Relaxed structures from a DFT study of a 5-layer stack of WSe2 in AbA CaC BcB CaC AcA stacking; sites lettered from the bottom, anions in capitals

They can include metastable forms, forms that only their symmetry keeps from distorting, and reference structures, such as a clean host or a free molecule. Many lattices were held, and may come from another functional.

A free-standing sheet (10 Se and 5 W atoms), relaxed in r2SCAN+rVV10:
15
Lattice="2.8606 -1.6516 0 2.8606 1.6516 0 0 0 44" pbc="T T F"
Se 0 0 7.114
W 1.907 0 8.781
Se 0 0 10.448
Se 3.814 0 13.727
W 0 0 15.395
Se 3.814 0 17.062
Se 1.907 0 20.334
W 3.814 0 22.002
Se 1.907 0 23.67
Se 3.814 0 26.943
W 0 0 28.61
Se 3.814 0 30.278
Se 0 0 33.544
W 3.814 0 35.212
Se 0 0 36.879

A free-standing sheet (10 Se and 5 W atoms), relaxed in rev-vdW-DF2:
15
Lattice="2.857 -1.6495 0 2.857 1.6495 0 0 0 44" pbc="T T F"
Se 0 0 7.191
W 1.905 0 8.878
Se 0 0 10.565
Se 3.809 0 13.751
W 0 0 15.44
Se 3.809 0 17.127
Se 1.905 0 20.313
W 3.809 0 22.001
Se 1.905 0 23.69
Se 3.809 0 26.876
W 0 0 28.564
Se 3.809 0 30.253
Se 0 0 33.429
W 3.809 0 35.118
Se 0 0 36.804

A free-standing sheet (10 Se and 5 W atoms), relaxed in optB86b-vdW:
15
Lattice="2.855 -1.6483 0 2.855 1.6483 0 0 0 44" pbc="T T F"
Se 0 0 7.164
W 1.903 0 8.851
Se 0 0 10.539
Se 3.807 0 13.737
W 0 0 15.426
Se 3.807 0 17.114
Se 1.903 0 20.313
W 3.807 0 22.002
Se 1.903 0 23.691
Se 3.807 0 26.89
W 0 0 28.578
Se 3.807 0 30.267
Se 0 0 33.454
W 3.807 0 35.144
Se 0 0 36.831

A free-standing sheet (10 Se and 5 W atoms), relaxed in LDA:
15
Lattice="2.8167 -1.6262 0 2.8167 1.6262 0 0 0 44" pbc="T T F"
Se 0 0 7.472
W 1.878 0 9.143
Se 0 0 10.815
Se 3.756 0 13.895
W 0 0 15.569
Se 3.756 0 17.24
Se 1.878 0 20.33
W 3.756 0 22.003
Se 1.878 0 23.676
Se 3.756 0 26.766
W 0 0 28.437
Se 3.756 0 30.112
Se 0 0 33.175
W 3.756 0 34.849
Se 0 0 36.519
